Relaxed structures from a DFT study of La on Hf's site in HfSiO4 (I41/amd)

They can include metastable forms and reference structures, such as a clean host or a free molecule. Learned potentials proposed many of the starting structures, and made any amorphous part.

A periodic cell (Hf29LaO120Si30, charge +1, net moment 2 μB), relaxed in HSE06:
180
Lattice="9.8859 3.2953 8.9375 3.2953 -9.8859 -8.9375 -3.2953 9.8859 -8.9375" pbc="T T T"
O -0.028 1.202 -15.986
O 1.22 -3.292 -14.512
O 1.196 0.007 -13.85
Hf 3.28 -0.01 -13.465
Si 0.016 3.275 -13.395
O 3.32 -2.076 -13.083
O 3.341 2.076 -12.991
O 0.012 2.069 -12.307
O 0.037 4.482 -12.305
Si 3.332 -3.286 -12.01
Si 3.367 3.298 -11.942
O 2.051 -0.071 -11.582
O 4.49 0.027 -11.548
O -2.085 6.579 -11.466
O 2.03 -3.262 -11.048
O 4.577 -3.256 -11
O 2.123 3.255 -10.853
O 4.544 3.404 -10.849
Si 3.249 0.112 -10.538
Si 3.297 -6.674 -10.437
Hf -0.028 3.273 -10.418
Hf 6.605 3.307 -10.426
O 6.563 -1.193 -10.018
O 0.024 1.19 -10.004
O 6.534 1.223 -10.008
O 0.025 5.367 -10.008
O 3.047 1.529 -9.728
O 3.288 -7.903 -9.39
O 3.294 -5.527 -9.318
O 3.321 -0.827 -9.257
O 3.302 5.435 -9.342
La 3.25 -3.246 -8.938
Si 6.551 0.01 -8.928
Hf 9.86 3.266 -8.936
Hf 3.324 3.435 -8.915
Si 0.012 6.586 -8.938
O 5.529 -3.275 -8.554
O 1.234 3.324 -8.537
O 5.368 3.301 -8.514
O 7.785 3.282 -8.527
O 5.38 -6.584 -7.852
O 7.779 -0.005 -7.873
O -1.206 6.58 -7.875
O 1.23 6.599 -7.865
O 1.214 -0.016 -7.837
O 5.351 0.045 -7.825
Si 0.025 3.288 -7.458
Hf 3.295 -6.608 -7.443
Si 6.675 -3.283 -7.435
Si 6.586 3.289 -7.442
Hf 3.316 6.602 -7.435
Hf 3.283 -0.029 -7.292
O 3.3 2.084 -7.101
O 9.861 2.07 -7.033
O 3.31 4.522 -7.019
O 3.265 -4.573 -6.873
O 3.265 -2.026 -6.83
O 6.615 -4.494 -6.356
O 6.609 -2.072 -6.35
O 0.01 2.073 -6.385
O 6.593 2.082 -6.365
O 0.016 4.502 -6.393
O 6.578 4.504 -6.374
O -0.017 8.678 -6.409
Hf 6.587 -6.572 -5.97
Hf 6.599 0.007 -5.951
Si 3.3 3.272 -5.973
Si 9.863 3.292 -5.972
Hf 0.009 6.583 -5.994
Si 3.293 -3.325 -5.865
Hf 6.612 6.568 -5.942
O 8.67 -0.011 -5.591
O 2.115 6.638 -5.569
O 4.526 6.608 -5.564
O 4.524 -6.636 -5.527
O 2.07 0.048 -5.486
O 4.512 0.037 -5.478
O 8.674 6.54 -5.51
O 8.687 -3.31 -4.884
O 2.087 3.268 -4.907
O 4.509 3.254 -4.9
O 8.657 3.308 -4.887
O 2.079 9.871 -4.895
O 2.084 -3.311 -4.79
O 4.524 -3.304 -4.819
Hf 6.603 -3.282 -4.457
Si 9.882 -0.004 -4.528
Hf 0.005 3.288 -4.48
Hf 6.581 3.293 -4.468
Si 3.321 6.61 -4.475
Si 3.289 0.01 -4.415
O -0.027 1.204 -4.055
O 0.031 5.37 -4.121
O 6.578 5.367 -4.05
O 6.573 -5.367 -4.049
O 6.623 -1.202 -4.029
O 6.632 1.219 -4.038
O 6.589 7.793 -4.026
O 9.856 -1.22 -3.456
O 9.83 1.215 -3.461
O 9.913 -5.374 -3.394
O 3.287 -1.213 -3.365
O 3.281 1.222 -3.352
O 3.327 5.377 -3.428
O 3.356 7.826 -3.408
Hf 9.899 -3.308 -2.989
Si 6.61 0.013 -2.961
Hf 3.289 3.309 -2.98
Hf 9.852 3.295 -3.003
Si 6.588 6.575 -2.969
Hf 3.289 9.89 -2.972
Hf 3.304 -3.303 -2.944
O 7.813 -3.272 -2.556
O 11.973 -3.308 -2.579
O 1.211 3.267 -2.583
O 5.369 3.296 -2.569
O 7.792 3.31 -2.567
O 5.369 9.886 -2.551
O 5.387 -3.275 -2.545
O 1.2 -0.027 -1.913
O 5.365 0.02 -1.917
O 5.387 6.577 -1.888
O 7.813 6.571 -1.905
O 7.804 0.019 -1.838
Hf 9.916 -0.006 -1.651
Si 6.6 -3.236 -1.487
Hf 3.249 0.007 -1.492
Si 6.58 3.309 -1.495
Hf 3.313 6.601 -1.492
Si 6.579 9.871 -1.474
O 9.901 -4.495 -1.072
O 3.3 -2.083 -1.067
O 9.879 -2.066 -1.108
O 3.287 2.087 -1.062
O 9.853 2.063 -1.105
O 3.294 4.513 -1.093
O 6.564 -2.041 -0.398
O 6.579 2.092 -0.423
O 6.599 4.509 -0.411
O 6.589 8.658 -0.407
O 6.574 11.08 -0.403
Si 9.894 -3.269 -0.009
Hf 6.448 0.049 -0.028
Si 3.288 3.312 -0.002
Si 9.895 3.262 0
Hf 6.617 6.587 0.008
O 10.719 0.036 0.316
O 2.047 0.002 0.403
O 4.456 0.004 0.404
O 8.699 6.571 0.403
O 4.608 6.598 0.455
O 8.369 -0.226 0.777
O 8.675 -3.267 1.063
O 11.092 -3.283 1.086
O 8.674 3.25 1.071
O 4.505 3.323 1.071
Si 3.243 0.013 1.48
Hf 6.583 3.325 1.488
Hf 6.583 9.876 1.471
Si 9.782 -0.037 1.599
O 6.638 -1.157 1.911
O 6.49 1.262 1.909
O 6.633 5.38 1.911
O 6.624 7.807 1.912
O 9.942 -1.234 2.643
O 3.281 1.222 2.552
O 9.876 1.204 2.606
Si 6.595 0.082 3
Hf 9.867 3.296 2.991
Si 6.609 6.594 2.982
O 5.37 3.332 3.4
O 7.796 3.283 3.388
O 7.814 0.056 4.052
O 7.818 6.593 4.056
Hf 9.899 -0.008 4.529
Si 6.587 3.302 4.468
O 9.885 2.076 4.886
O 6.568 2.087 5.542
Si 9.872 3.285 5.956
O 8.66 3.258 7.028

A periodic cell (Hf29LaO120Si30, net moment 1 μB), relaxed in HSE06:
180
Lattice="9.8859 3.2953 8.9375 3.2953 -9.8859 -8.9375 -3.2953 9.8859 -8.9375" pbc="T T T"
O -0.014 1.195 -15.975
O 1.218 -3.297 -14.508
O 1.202 -0.001 -13.825
Hf 3.28 0.012 -13.414
Si 0.003 3.286 -13.397
O 3.307 -2.069 -13.059
O 3.306 2.098 -12.989
O 0.012 2.08 -12.311
O -0.004 4.504 -12.327
Si 3.328 -3.292 -12
Si 3.298 3.319 -11.921
O 2.075 0.031 -11.519
O 4.497 0.037 -11.519
O -2.086 6.584 -11.471
O 2.021 -3.296 -11.048
O 4.581 -3.288 -11.002
O 2.083 3.34 -10.852
O 4.514 3.346 -10.852
Si 3.293 -6.703 -10.436
Si 3.287 0.112 -10.44
Hf 0.014 3.289 -10.426
Hf 6.581 3.297 -10.425
O 6.588 -1.202 -10.027
O 0.007 1.197 -10.006
O 6.565 1.216 -10.012
O 0.011 5.378 -10.01
O 3.282 -7.933 -9.394
O 3.292 1.341 -9.397
O 3.295 -5.568 -9.31
O 3.283 -1.022 -9.313
O 3.313 5.411 -9.34
La 3.242 -3.295 -8.924
Si 6.575 0 -8.938
Hf 3.299 3.335 -8.941
Hf 9.857 3.252 -8.931
Si 0.007 6.595 -8.942
O 5.539 -3.285 -8.561
O 1.227 3.299 -8.527
O 5.372 3.309 -8.521
O 7.788 3.276 -8.521
O 5.379 -6.596 -7.851
O 1.195 -0.019 -7.857
O 7.795 -0.009 -7.875
O -1.208 6.591 -7.874
O 1.224 6.605 -7.867
O 5.374 0.009 -7.848
Si 0.016 3.287 -7.453
Hf 3.313 6.568 -7.452
Hf 3.294 -6.615 -7.432
Si 6.682 -3.288 -7.441
Hf 3.286 0.023 -7.435
Si 6.58 3.287 -7.445
O 3.294 2.099 -7.038
O 9.872 2.065 -7.022
O 3.303 4.522 -7.022
O 3.266 -2.008 -6.852
O 3.258 -4.579 -6.848
O 6.615 -4.5 -6.364
O 6.62 -2.08 -6.355
O 0.001 2.075 -6.376
O 6.587 2.078 -6.367
O 0.013 4.505 -6.394
O 6.58 4.5 -6.373
O -0.019 8.679 -6.393
Hf 6.585 -6.575 -5.956
Hf 6.582 -0.001 -5.96
Si 3.299 3.297 -5.955
Si 9.873 3.287 -5.959
Hf 0.007 6.591 -5.988
Si 3.289 -3.292 -5.88
Hf 6.606 6.563 -5.943
O 8.666 -0.008 -5.588
O 2.109 6.631 -5.566
O 4.523 6.599 -5.565
O 4.516 -6.628 -5.525
O 4.516 0.046 -5.516
O 2.066 0.053 -5.528
O 8.666 6.526 -5.517
O 8.686 -3.312 -4.887
O 2.085 3.301 -4.886
O 4.51 3.284 -4.882
O 8.664 3.307 -4.882
O 2.073 9.871 -4.887
O 2.078 -3.285 -4.801
O 4.52 -3.289 -4.827
Hf 6.597 -3.289 -4.462
Si 3.287 0.014 -4.464
Si 9.877 -0.002 -4.526
Hf 0.005 3.289 -4.477
Hf 6.586 3.289 -4.466
Si 3.318 6.605 -4.477
O 6.588 -5.361 -4.062
O -0.026 1.202 -4.052
O 0.025 5.372 -4.123
O 6.581 5.364 -4.05
O 6.615 -1.205 -4.034
O 6.628 1.216 -4.038
O 6.591 7.79 -4.029
O 9.843 -1.222 -3.457
O 9.842 1.218 -3.458
O 9.896 -5.38 -3.391
O 3.286 -1.202 -3.39
O 3.277 1.22 -3.378
O 3.332 5.376 -3.423
O 3.35 7.822 -3.413
Hf 3.303 -3.295 -2.958
Hf 9.89 -3.312 -2.99
Si 6.606 0.007 -2.965
Hf 3.29 3.304 -2.98
Hf 9.876 3.309 -2.987
Si 6.596 6.572 -2.969
Hf 3.284 9.887 -2.97
O 7.808 -3.281 -2.559
O 11.969 -3.32 -2.578
O 1.208 3.252 -2.579
O 5.374 3.286 -2.564
O 7.798 3.307 -2.567
O 5.373 9.881 -2.556
O 5.384 -3.284 -2.549
O 1.194 -0.038 -1.915
O 5.36 0.015 -1.92
O 5.391 6.571 -1.892
O 7.819 6.57 -1.906
O 7.799 0.01 -1.841
Hf 9.915 -0.007 -1.652
Si 6.595 -3.267 -1.484
Hf 3.244 0.006 -1.51
Si 6.588 3.3 -1.494
Hf 3.311 6.593 -1.494
Si 6.581 9.866 -1.477
O 9.897 -4.501 -1.075
O 3.298 -2.075 -1.075
O 9.876 -2.073 -1.111
O 3.283 2.079 -1.066
O 9.841 2.065 -1.113
O 3.296 4.502 -1.091
O 6.557 -2.058 -0.405
O 6.583 2.081 -0.423
O 6.6 4.5 -0.41
O 6.593 8.654 -0.41
O 6.574 11.073 -0.403
Si 9.892 -3.276 -0.012
Hf 6.439 0.033 -0.03
Si 3.286 3.301 0
Si 9.878 3.264 -0.009
Hf 6.628 6.581 -0.002
O 10.698 0.03 0.313
O 2.046 -0.003 0.407
O 4.45 0.001 0.408
O 8.697 6.577 0.406
O 4.618 6.592 0.453
O 8.347 -0.245 0.787
O 8.677 -3.267 1.064
O 11.092 -3.292 1.082
O 8.663 3.248 1.068
O 4.505 3.312 1.069
Si 3.24 0.01 1.491
Hf 6.58 3.318 1.492
Hf 6.585 9.87 1.476
Si 9.765 -0.043 1.597
O 6.624 -1.17 1.914
O 6.482 1.253 1.912
O 6.634 5.375 1.912
O 6.627 7.804 1.912
O 9.941 -1.238 2.642
O 3.278 1.22 2.564
O 9.857 1.2 2.601
Si 6.586 0.073 3.002
Hf 9.882 3.293 2.984
Si 6.608 6.59 2.981
O 5.371 3.322 3.396
O 7.796 3.283 3.391
O 7.808 0.046 4.049
O 7.815 6.592 4.059
Hf 9.899 -0.009 4.524
Si 6.584 3.297 4.468
O 9.883 2.074 4.881
O 6.568 2.08 5.539
Si 9.863 3.279 5.956
O 8.649 3.249 7.025

A periodic cell (Hf29LaO120Si30, charge -1), relaxed in HSE06:
180
Lattice="9.8859 3.2953 8.9375 3.2953 -9.8859 -8.9375 -3.2953 9.8859 -8.9375" pbc="T T T"
O -0.004 1.192 -15.971
O 1.207 -3.297 -14.481
O 1.207 -0.009 -13.821
Hf 3.288 0.006 -13.41
Si 0.002 3.283 -13.4
O 3.294 -2.072 -13.05
O 3.31 2.098 -12.986
O 0.009 2.077 -12.315
O 0.001 4.502 -12.331
Si 3.295 -3.296 -11.985
Si 3.303 3.319 -11.919
O 2.082 0.044 -11.515
O 4.503 0.037 -11.511
O -2.086 6.581 -11.486
O 2.003 -3.295 -11.026
O 4.588 -3.296 -11.026
O 2.087 3.344 -10.853
O 4.52 3.348 -10.852
Si 3.298 -6.713 -10.434
Si 3.293 0.121 -10.434
Hf 0.02 3.292 -10.431
Hf 6.591 3.295 -10.429
O 6.599 -1.205 -10.028
O 0.012 1.213 -10.004
O 6.577 1.215 -10.01
O 0.002 5.376 -10.01
O 3.292 -7.945 -9.396
O 3.299 1.354 -9.396
O 3.302 -5.582 -9.307
O 3.288 -1.009 -9.306
O 3.308 5.409 -9.343
La 3.295 -3.296 -8.938
Si 0.002 -0.005 -8.936
Si 6.586 -0.002 -8.94
Hf 3.306 3.347 -8.931
Si 0 6.59 -8.938
O 5.582 -3.289 -8.569
O 1.232 3.304 -8.524
O 5.382 3.31 -8.522
O 7.8 3.279 -8.522
O 7.804 -0.012 -7.871
O -1.214 6.589 -7.865
O 1.214 6.592 -7.865
O 5.386 -6.6 -7.848
O 1.204 0.008 -7.848
O 5.384 0.011 -7.85
Hf 3.297 -6.615 -7.431
Si 6.712 -3.293 -7.441
Hf 3.293 0.023 -7.431
Si 0.022 3.289 -7.45
Si 6.591 3.295 -7.447
Hf 3.298 6.611 -7.444
O 3.3 2.103 -7.034
O 9.877 2.061 -7.021
O 3.304 4.529 -7.021
O 3.295 -4.588 -6.85
O 3.296 -2.003 -6.85
O 6.628 -4.503 -6.364
O 6.635 -2.083 -6.36
O 0.007 2.079 -6.37
O 6.597 2.083 -6.372
O 0.009 4.505 -6.389
O 6.584 4.506 -6.372
O -0.009 8.676 -6.389
Hf 6.591 -6.584 -5.954
Hf 6.587 0.001 -5.959
Si 3.302 3.307 -5.955
Si 9.879 3.283 -5.955
Hf 0 6.59 -5.974
Hf 6.594 6.589 -5.959
Si 3.295 -3.296 -5.89
O 8.668 -0.009 -5.561
O 4.513 6.599 -5.561
O 4.52 -6.639 -5.523
O 2.071 0.048 -5.523
O 4.517 0.051 -5.522
O 8.665 6.539 -5.522
O 2.088 6.591 -5.544
O 8.689 -3.31 -4.889
O 2.089 3.304 -4.883
O 4.514 3.288 -4.882
O 8.667 3.302 -4.882
O 2.069 9.886 -4.873
O 2.071 -3.297 -4.826
O 4.519 -3.295 -4.826
Hf 6.597 -3.289 -4.465
Si 3.293 0.012 -4.463
Si 9.874 -0.003 -4.475
Hf 0.007 3.288 -4.473
Hf 6.591 3.295 -4.469
Si 3.308 6.593 -4.475
O 6.591 -5.364 -4.064
O 6.582 -1.207 -4.055
O 6.598 1.218 -4.056
O 0.001 5.366 -4.112
O 6.584 5.371 -4.056
O 6.599 7.797 -4.055
O -0.014 1.197 -4.048
O 9.898 -5.379 -3.395
O 3.294 -1.208 -3.394
O 9.838 -1.225 -3.414
O 3.287 1.218 -3.377
O 9.834 1.221 -3.416
O 3.347 5.369 -3.416
O 3.343 7.815 -3.415
Hf 3.295 -3.296 -2.964
Hf 9.893 -3.296 -2.983
Si 6.578 0.006 -2.982
Hf 3.297 3.298 -2.979
Hf 9.884 3.291 -2.979
Si 6.603 6.584 -2.982
Hf 3.288 9.886 -2.983
O 7.806 -3.289 -2.568
O 11.974 -3.334 -2.574
O 1.213 3.25 -2.577
O 5.379 3.288 -2.565
O 7.802 3.301 -2.565
O 5.375 9.879 -2.568
O 5.381 -3.287 -2.549
O 1.209 -0.049 -1.915
O 5.357 0.008 -1.917
O 7.783 0.004 -1.904
O 5.398 6.586 -1.904
O 7.825 6.581 -1.917
Si 6.597 -3.274 -1.488
Hf 3.275 0.003 -1.494
Hf 9.862 -0.002 -1.507
Si 6.591 3.295 -1.491
Hf 3.319 6.592 -1.506
Si 6.584 9.863 -1.488
O 9.899 -4.511 -1.073
O 3.294 -2.082 -1.072
O 9.877 -2.091 -1.09
O 3.284 2.081 -1.067
O 9.875 2.089 -1.088
O 3.307 4.501 -1.088
O 6.582 -2.064 -0.414
O 6.575 2.086 -0.416
O 6.606 4.504 -0.416
O 6.599 8.654 -0.414
O 6.578 11.066 -0.406
Si 9.891 -3.294 -0.002
Hf 6.538 0.01 -0.007
Si 3.294 3.3 0.002
Hf 6.643 6.58 -0.007
Hf 6.58 13.129 0.006
O 2.064 -0.009 0.414
O 4.476 0.012 0.406
O 10.895 -0.008 0.369
O 8.705 6.578 0.406
O 8.532 0.003 0.458
O 4.65 6.587 0.458
O 8.672 -3.284 1.066
O 11.092 -3.307 1.088
O 4.511 3.308 1.073
O 8.67 3.281 1.073
Si 3.273 0.006 1.488
Si 9.764 -0.003 1.496
Hf 6.591 3.295 1.491
Hf 6.588 9.865 1.494
O 6.542 -1.209 1.915
O 6.537 1.224 1.915
O 6.644 5.365 1.915
O 6.639 7.799 1.915
O 9.841 -1.214 2.577
O 3.289 1.215 2.568
O 9.848 1.207 2.574
Si 6.567 0.008 2.982
Hf 9.886 3.287 2.983
Si 6.615 6.582 2.982
O 5.378 3.306 3.394
O 7.803 3.283 3.394
O 7.788 0.014 4.048
O 7.817 6.59 4.064
Hf 9.879 -0.007 4.473
Si 6.591 3.295 4.469
O 9.886 2.068 4.873
O 6.579 2.082 5.543
Si 9.878 3.271 5.956
O 8.661 3.242 7.023

A periodic cell (Hf29LaO120Si30, charge +1, net moment 2 μB), relaxed in DD-r2SCAN (26.9% exact exchange):
180
Lattice="9.8282 3.2761 8.9057 3.2761 -9.8282 -8.9057 -3.2761 9.8282 -8.9057" pbc="T T T"
O -0.029 1.189 -15.925
O 1.216 -3.277 -14.456
O 1.19 0 -13.804
Hf 3.262 -0.011 -13.421
Si 0.014 3.252 -13.347
O 3.303 -2.066 -13.034
O 3.31 2.059 -12.934
O 0.017 2.051 -12.267
O 0.031 4.455 -12.269
Si 3.317 -3.271 -11.97
Si 3.326 3.278 -11.891
O 2.037 -0.082 -11.535
O 4.467 0.015 -11.505
O -2.072 6.536 -11.419
O 2.021 -3.243 -11.016
O 4.558 -3.241 -10.967
O 2.107 3.235 -10.804
O 4.509 3.369 -10.811
Si 3.234 0.079 -10.507
Si 3.278 -6.643 -10.399
Hf -0.011 3.251 -10.382
Hf 6.56 3.28 -10.389
O 6.525 -1.193 -9.978
O 0.029 1.179 -9.964
O 6.492 1.211 -9.968
O 0.025 5.33 -9.968
O 3.033 1.487 -9.675
O 3.268 -7.866 -9.361
O 3.276 -5.503 -9.288
O 3.286 5.407 -9.309
O 3.31 -0.826 -9.218
La 3.237 -3.235 -8.906
Si 6.512 0.003 -8.895
Hf 9.798 3.239 -8.903
Hf 3.298 3.424 -8.886
Si 0.011 6.543 -8.905
O 5.503 -3.262 -8.52
O 1.231 3.299 -8.496
O 5.331 3.274 -8.481
O 7.737 3.256 -8.492
O -1.201 6.536 -7.851
O 5.348 -6.55 -7.826
O 1.212 -0.022 -7.813
O 5.319 0.04 -7.797
O 7.736 -0.011 -7.849
O 1.224 6.557 -7.84
Hf 3.276 -6.579 -7.416
Si 6.642 -3.269 -7.408
Si 0.024 3.264 -7.429
Si 6.544 3.263 -7.416
Hf 3.295 6.576 -7.405
Hf 3.266 -0.033 -7.256
O 3.28 2.068 -7.076
O 9.801 2.049 -7.003
O 3.291 4.496 -6.991
O 3.241 -4.556 -6.841
O 3.245 -2.02 -6.797
O 0.01 2.054 -6.364
O 0.014 4.472 -6.373
O 6.536 4.473 -6.356
O -0.018 8.622 -6.39
O 6.58 -4.474 -6.338
O 6.572 -2.064 -6.33
O 6.553 2.062 -6.345
Si 3.28 3.252 -5.955
Hf 0.011 6.54 -5.973
Hf 6.548 -6.538 -5.944
Hf 6.562 0.001 -5.927
Si 9.803 3.266 -5.95
Hf 6.573 6.521 -5.921
Si 3.273 -3.314 -5.841
O 8.618 -0.019 -5.568
O 4.497 -6.602 -5.504
O 2.056 0.045 -5.458
O 4.488 0.033 -5.45
O 8.62 6.491 -5.487
O 2.098 6.589 -5.539
O 4.501 6.568 -5.539
O 8.636 -3.296 -4.872
O 2.073 3.244 -4.894
O 4.483 3.228 -4.887
O 8.603 3.285 -4.873
O 2.066 9.812 -4.879
O 2.069 -3.297 -4.775
O 4.499 -3.291 -4.805
Si 9.825 -0.009 -4.514
Hf 0.006 3.265 -4.463
Hf 6.541 3.267 -4.452
Si 3.301 6.564 -4.458
Hf 6.565 -3.27 -4.442
Si 3.269 0.005 -4.395
O 0.031 5.332 -4.101
O 6.536 -5.34 -4.033
O 6.585 -1.202 -4.007
O -0.029 1.193 -4.034
O 6.595 1.207 -4.017
O 6.539 5.327 -4.032
O 6.553 7.743 -4.008
O 9.771 1.204 -3.455
O 9.85 -5.349 -3.385
O 3.267 -1.214 -3.355
O 9.799 -1.22 -3.449
O 3.313 5.337 -3.418
O 3.34 7.775 -3.399
O 3.26 1.211 -3.34
Hf 9.841 -3.296 -2.98
Hf 3.27 3.284 -2.969
Hf 9.791 3.272 -2.992
Si 6.555 6.529 -2.958
Hf 3.273 9.826 -2.965
Hf 3.285 -3.291 -2.932
Si 6.571 0.007 -2.946
O 11.901 -3.294 -2.565
O 1.206 3.242 -2.571
O 5.337 3.268 -2.555
O 7.748 3.284 -2.553
O 5.355 -3.261 -2.532
O 7.77 -3.258 -2.545
O 5.336 9.822 -2.537
O 1.191 -0.034 -1.909
O 5.33 0.015 -1.911
O 5.36 6.532 -1.885
O 7.775 6.524 -1.903
O 7.759 0.014 -1.829
Hf 9.86 -0.011 -1.653
Si 6.563 -3.218 -1.483
Hf 3.227 0.002 -1.485
Si 6.542 3.282 -1.488
Hf 3.3 6.557 -1.486
Si 6.541 9.807 -1.467
O 9.84 -4.475 -1.064
O 3.281 -2.073 -1.057
O 9.822 -2.055 -1.1
O 9.794 2.044 -1.098
O 3.265 2.068 -1.053
O 3.277 4.482 -1.084
O 6.529 -2.026 -0.407
O 6.542 2.071 -0.423
O 6.562 4.477 -0.412
O 6.552 8.599 -0.41
O 6.534 11.01 -0.404
Si 9.836 -3.254 -0.01
Hf 6.401 0.039 -0.022
Si 9.84 3.237 0.001
Si 3.269 3.287 -0.001
Hf 6.586 6.541 0.006
O 10.659 0.036 0.311
O 2.028 -0.003 0.406
O 4.424 0.003 0.405
O 8.651 6.526 0.404
O 4.589 6.554 0.458
O 8.351 -0.219 0.757
O 11.029 -3.271 1.077
O 8.623 -3.246 1.056
O 8.625 3.223 1.065
O 4.482 3.295 1.064
Si 3.219 0.009 1.475
Hf 6.545 3.296 1.484
Hf 6.545 9.81 1.465
Si 9.756 -0.037 1.602
O 6.592 -1.159 1.898
O 6.465 1.242 1.904
O 6.598 5.339 1.908
O 6.591 7.756 1.909
O 3.26 1.212 2.54
O 9.888 -1.234 2.629
O 9.83 1.196 2.597
Si 6.552 0.057 2.983
Hf 9.809 3.275 2.984
Si 6.573 6.548 2.971
O 5.338 3.3 3.39
O 7.752 3.256 3.382
O 7.769 0.041 4.03
O 7.775 6.547 4.04
Hf 9.839 -0.015 4.518
Si 6.547 3.274 4.453
O 9.823 2.056 4.874
O 6.53 2.066 5.52
Si 9.81 3.26 5.937
O 8.603 3.233 7

A periodic cell (Hf29LaO120Si30, net moment 1 μB), relaxed in DD-r2SCAN (26.9% exact exchange):
180
Lattice="9.8282 3.2761 8.9057 3.2761 -9.8282 -8.9057 -3.2761 9.8282 -8.9057" pbc="T T T"
O -0.011 1.186 -15.915
O 1.217 -3.281 -14.453
O 1.2 -0.004 -13.78
Hf 3.267 0.01 -13.366
Si 0.006 3.265 -13.349
O 3.293 -2.057 -13.009
O 3.289 2.083 -12.937
O 0.016 2.065 -12.27
O -0.002 4.478 -12.288
Si 3.316 -3.274 -11.96
Si 3.282 3.299 -11.878
O 2.064 0.029 -11.473
O 4.475 0.036 -11.474
O -2.07 6.543 -11.425
O 2.014 -3.278 -11.016
O 4.564 -3.273 -10.969
O 2.073 3.322 -10.817
O 4.492 3.327 -10.817
Si 3.277 -6.668 -10.4
Si 3.271 0.113 -10.402
Hf 0.018 3.268 -10.388
Hf 6.545 3.275 -10.387
O 6.553 -1.199 -9.987
O 0.011 1.189 -9.966
O 6.529 1.208 -9.972
O 0.014 5.343 -9.97
O 3.266 -7.892 -9.365
O 3.275 1.337 -9.367
O 3.281 -5.54 -9.28
O 3.268 -1.014 -9.282
O 3.297 5.38 -9.309
La 3.231 -3.277 -8.893
Si 6.539 -0.003 -8.907
Hf 9.801 3.228 -8.899
Hf 3.283 3.321 -8.906
Si 0.01 6.554 -8.91
O 5.514 -3.268 -8.527
O 1.225 3.28 -8.492
O 5.342 3.287 -8.486
O 7.746 3.254 -8.486
O 7.754 -0.012 -7.851
O -1.2 6.55 -7.851
O 5.349 -6.56 -7.825
O 1.193 -0.021 -7.833
O 5.345 0.007 -7.822
O 1.22 6.565 -7.844
Hf 3.279 -6.581 -7.405
Si 6.649 -3.272 -7.413
Hf 3.271 0.026 -7.409
Si 0.02 3.266 -7.427
Si 6.544 3.264 -7.418
Hf 3.295 6.544 -7.423
O 9.816 2.047 -6.993
O 3.278 2.086 -7.009
O 3.288 4.501 -6.991
O 3.239 -4.557 -6.817
O 3.247 -1.995 -6.82
O 0.005 2.06 -6.357
O 0.016 4.478 -6.375
O 6.544 4.472 -6.354
O -0.018 8.624 -6.374
O 6.581 -4.478 -6.345
O 6.587 -2.069 -6.335
O 6.552 2.062 -6.347
Hf 0.013 6.551 -5.968
Hf 6.551 -6.54 -5.934
Si 3.272 -3.274 -5.856
Hf 0 -0.001 -5.931
Hf 6.547 -0.004 -5.937
Si 3.283 3.281 -5.934
Si 9.818 3.264 -5.937
Hf 6.57 6.519 -5.922
O 8.617 -0.012 -5.566
O 4.494 -6.592 -5.502
O 4.494 0.045 -5.492
O 2.056 0.054 -5.503
O 8.616 6.483 -5.493
O 2.096 6.585 -5.538
O 4.502 6.563 -5.54
O 8.638 -3.297 -4.875
O 2.075 3.281 -4.872
O 4.489 3.262 -4.868
O 8.614 3.286 -4.868
O 2.063 9.812 -4.871
O 2.066 -3.268 -4.786
O 4.499 -3.272 -4.813
Si 9.823 -0.005 -4.513
Hf 0.009 3.268 -4.461
Si 3.301 6.562 -4.46
Hf 6.563 -3.272 -4.446
Si 3.271 0.013 -4.448
Hf 6.551 3.266 -4.449
O 0.029 5.336 -4.105
O 6.553 -5.331 -4.045
O 6.581 -1.202 -4.013
O -0.024 1.194 -4.032
O 6.594 1.207 -4.017
O 6.545 5.328 -4.032
O 6.557 7.743 -4.01
O 9.788 -1.219 -3.451
O 9.785 1.21 -3.453
O 9.842 -5.35 -3.384
O 3.27 -1.199 -3.383
O 3.261 1.212 -3.368
O 3.321 5.34 -3.414
O 3.335 7.774 -3.404
Hf 9.836 -3.296 -2.981
Si 6.57 0.004 -2.95
Hf 3.275 3.283 -2.969
Hf 9.822 3.287 -2.978
Si 6.563 6.53 -2.958
Hf 3.266 9.826 -2.963
Hf 3.287 -3.278 -2.947
O 11.901 -3.302 -2.565
O 1.207 3.23 -2.566
O 7.758 3.284 -2.553
O 5.354 -3.269 -2.537
O 7.768 -3.265 -2.547
O 5.345 3.261 -2.549
O 5.342 9.821 -2.543
O 1.19 -0.042 -1.912
O 5.329 0.012 -1.914
O 5.364 6.529 -1.888
O 7.78 6.528 -1.903
O 7.757 0.007 -1.832
Hf 9.861 -0.008 -1.654
Si 6.561 -3.25 -1.48
Hf 3.226 0.004 -1.505
Si 6.553 3.274 -1.487
Hf 3.299 6.553 -1.489
Si 6.544 9.805 -1.471
O 9.842 -4.477 -1.067
O 3.282 -2.064 -1.068
O 9.822 -2.059 -1.103
O 9.785 2.049 -1.107
O 3.265 2.063 -1.057
O 3.282 4.475 -1.082
O 6.524 -2.043 -0.413
O 6.549 2.061 -0.423
O 6.566 4.47 -0.411
O 6.558 8.598 -0.413
O 6.538 11.005 -0.405
Si 9.838 -3.258 -0.012
Hf 6.396 0.025 -0.024
Si 9.824 3.243 -0.01
Si 3.27 3.279 0
Hf 6.595 6.537 -0.002
O 10.64 0.035 0.308
O 2.032 -0.006 0.41
O 4.422 0.002 0.408
O 8.649 6.536 0.408
O 4.599 6.55 0.457
O 8.334 -0.239 0.765
O 11.032 -3.275 1.074
O 8.629 -3.245 1.056
O 8.616 3.224 1.061
O 4.484 3.287 1.062
Si 3.22 0.008 1.486
Hf 6.546 3.291 1.487
Hf 6.55 9.808 1.47
Si 9.741 -0.041 1.6
O 6.584 -1.169 1.899
O 6.46 1.235 1.906
O 6.601 5.337 1.909
O 6.594 7.755 1.909
O 9.892 -1.235 2.629
O 3.261 1.212 2.552
O 9.811 1.195 2.592
Si 6.546 0.049 2.984
Si 6.575 6.547 2.969
O 5.343 3.296 3.387
O 7.757 3.259 3.383
O 7.767 0.033 4.026
O 7.775 6.549 4.041
Hf 9.841 -0.012 4.514
Si 6.55 3.273 4.452
O 9.825 2.058 4.868
O 6.535 2.063 5.516
Si 9.807 3.258 5.935
O 8.599 3.227 6.997
